Relaxed structures: P-6m2 WC(11-20) on Pnma TiSi(001)

5 cells of WC(11-20) on 3 of TiSi(001), with [1-102] along [1-10]; the film is strained by +4.3% and −4.9% in the plane and +0.0% along its normal. The learned potential PET-MAD placed the film on the substrate, for up to three pairs of terminations. DFT then relaxed up to 6 Å on each side of the interface, with the rest of the substrate held and the rest of the film rigid, and the same atoms of each slab alone.

The interface (40 C, 30 Si, 30 Ti and 40 W atoms), relaxed in r2SCAN+rVV10:
140
Lattice="3.6269 6.4998 0 -7.2539 6.4998 0 0 0 35.84" pbc="T T F"
Si -4.535 6.716 6.559
Si -0.908 6.716 6.559
Si 2.719 6.716 6.559
Ti 0.904 1.908 6.657
Ti -2.723 8.408 6.657
Ti 0.904 8.408 6.657
Si -0.909 3.554 7.484
Si -4.536 10.054 7.484
Si -0.909 10.054 7.484
Ti -2.722 5.382 7.719
Ti 0.905 5.382 7.719
Ti -2.722 11.882 7.719
Ti -0.908 1.163 9.007
Si -2.721 2.981 9.042
Si 0.906 2.981 9.042
Ti -4.535 7.663 9.007
Ti -0.908 7.663 9.007
Si -2.721 9.481 9.042
Si -6.348 6.213 10.118
Si -2.721 6.213 10.118
Si 0.906 6.213 10.118
Ti -4.534 4.403 10.167
Ti -0.907 4.403 10.167
Ti -4.534 10.903 10.167
Ti 0.907 2.107 11.455
Si -4.534 6.786 11.537
Si -0.907 6.786 11.537
Si 2.72 6.786 11.537
Ti -2.72 8.607 11.455
Ti 0.907 8.607 11.455
Si -0.907 3.536 12.587
Ti -2.711 5.33 12.612
Si -4.534 10.036 12.587
Si -0.907 10.036 12.587
Ti 0.917 5.376 12.712
Ti -2.722 11.874 12.72
Ti -4.532 7.653 13.91
Ti -0.882 7.673 13.937
Ti -0.939 1.164 14.003
Si -2.73 9.469 14.029
Si 0.916 2.947 14.064
Si -2.733 2.983 14.1
Si -2.652 6.223 14.929
Ti -4.529 11.009 15.049
Ti -4.582 4.446 15.111
Ti -0.88 4.408 15.09
Si 0.883 6.282 15.219
Si -6.348 6.353 15.202
Si -4.343 6.821 16.384
Ti -2.67 8.668 16.431
Ti 0.686 8.535 16.617
Si -1.061 6.723 16.665
Si 2.775 6.853 16.808
Ti -2.818 4.925 17.175
Si -0.814 3.125 17.366
Si -4.255 10.478 17.358
Ti -5.799 8.486 17.587
Ti 0.71 5.145 17.69
Ti -5.734 5.564 17.914
Si -1.007 9.603 18.128
C 1.756 3.506 19.12
W -1.312 1.304 19.196
C -4.109 4.758 19.163
C -4.859 7.379 19.206
C 0.302 8.647 19.231
W -2.886 6.509 19.269
W -3.465 9.127 19.27
W -2.088 3.879 19.377
C 1.063 6.112 19.411
W -4.27 11.739 19.465
W -6.02 8.467 20.637
C -0.061 0.282 20.745
C -0.779 2.813 20.679
W 0.508 4.562 20.684
C -1.565 5.444 20.703
W -5.294 5.863 20.684
W -0.226 7.146 20.673
C -2.253 8.028 20.688
W -0.943 9.746 20.707
C -2.986 10.619 20.748
C 1.721 3.474 22.135
C -4.08 4.777 22.149
C -4.805 7.389 22.141
C 0.274 8.67 22.14
W -1.301 1.316 22.16
W -2.035 3.909 22.174
C 0.983 6.081 22.162
W -2.766 6.508 22.158
W -3.485 9.104 22.171
W -4.206 11.712 22.199
C -0.082 0.241 23.621
C -0.809 2.83 23.613
W 0.503 4.56 23.608
C -1.54 5.433 23.614
W -5.298 5.862 23.605
W -0.222 7.159 23.605
C -2.259 8.03 23.614
W -6.023 8.462 23.599
W -0.946 9.76 23.607
C -2.986 10.629 23.622
W -1.31 1.309 25.063
C 1.719 3.481 25.064
W -2.035 3.909 25.063
C -4.084 4.781 25.064
C 0.994 6.081 25.064
W -2.76 6.509 25.063
C -4.809 7.381 25.064
C 0.269 8.681 25.064
W -3.486 9.108 25.063
W -4.211 11.709 25.063
C -0.095 0.229 26.506
C -0.82 2.829 26.506
W 0.515 4.562 26.513
C -1.546 5.429 26.506
W -5.288 5.862 26.513
W -0.21 7.162 26.513
C -2.271 8.028 26.506
W -6.013 8.462 26.513
W -0.936 9.762 26.513
C -2.997 10.628 26.506
W -1.297 1.308 28.005
C 1.733 3.491 27.977
W -2.022 3.908 28.005
C -4.07 4.791 27.977
C 1.008 6.091 27.977
W -2.748 6.508 28.005
C -4.795 7.391 27.977
C 0.283 8.691 27.977
W -3.473 9.108 28.005
W -4.198 11.708 28.005
C 0.038 0.258 29.256
C -0.687 2.858 29.256
W 0.397 4.542 29.311
C -1.413 5.458 29.256
W -5.406 5.842 29.311
W -0.328 7.142 29.311
C -2.138 8.058 29.256
W -6.131 8.441 29.311
W -1.054 9.742 29.311
C -2.863 10.658 29.256

The strained slab of P-6m2 WC(11-20) alone (40 C and 40 W atoms), relaxed in r2SCAN+rVV10:
80
Lattice="3.6269 6.4998 0 -7.2539 6.4998 0 0 0 23.04" pbc="T T F"
W -1.403 1.31 6.539
W -2.129 3.91 6.539
W -2.854 6.51 6.538
W -3.58 9.109 6.538
W -4.305 11.709 6.538
C 1.851 3.517 6.586
C -3.952 4.817 6.585
C 1.126 6.117 6.586
C -4.677 7.417 6.586
C 0.4 8.717 6.585
C -0.065 0.259 7.885
C -0.79 2.858 7.885
W 0.521 4.575 7.879
C -1.516 5.458 7.885
W -5.282 5.875 7.879
W -0.204 7.175 7.879
C -2.241 8.058 7.885
W -6.007 8.475 7.879
W -0.93 9.775 7.879
C -2.966 10.658 7.885
W -1.294 1.329 9.343
C 1.73 3.496 9.347
W -2.02 3.929 9.343
C -4.073 4.796 9.347
C 1.004 6.096 9.347
W -2.745 6.529 9.343
C -4.799 7.396 9.347
C 0.279 8.696 9.347
W -3.47 9.129 9.343
W -4.196 11.729 9.343
C -0.077 0.25 10.802
C -0.802 2.85 10.802
W 0.51 4.577 10.795
C -1.527 5.45 10.802
W -5.293 5.877 10.795
W -0.215 7.177 10.795
C -2.253 8.05 10.802
W -6.018 8.477 10.795
W -0.941 9.777 10.795
C -2.978 10.65 10.802
W -1.301 1.327 12.252
C 1.728 3.499 12.252
W -2.026 3.926 12.252
C -4.075 4.799 12.252
C 1.003 6.099 12.252
W -2.751 6.526 12.252
C -4.8 7.399 12.252
C 0.277 8.699 12.252
W -3.477 9.126 12.252
W -4.202 11.726 12.252
C -0.086 0.247 13.694
C -0.812 2.846 13.694
W 0.524 4.58 13.702
C -1.537 5.446 13.694
W -5.279 5.88 13.702
W -0.202 7.18 13.702
C -2.262 8.046 13.694
W -6.005 8.479 13.702
W -0.927 9.78 13.702
C -2.988 10.646 13.694
W -1.288 1.326 15.194
C 1.742 3.509 15.166
W -2.013 3.926 15.194
C -4.061 4.809 15.166
C 1.017 6.109 15.166
W -2.739 6.526 15.194
C -4.786 7.409 15.166
C 0.291 8.709 15.166
W -3.464 9.126 15.194
W -4.19 11.726 15.194
C 0.047 0.276 16.445
C -0.678 2.876 16.445
C -1.404 5.476 16.445
C -2.129 8.076 16.445
C -2.855 10.676 16.445
W 0.406 4.559 16.5
W -5.397 5.859 16.5
W -0.32 7.159 16.5
W -6.123 8.459 16.5
W -1.045 9.759 16.5
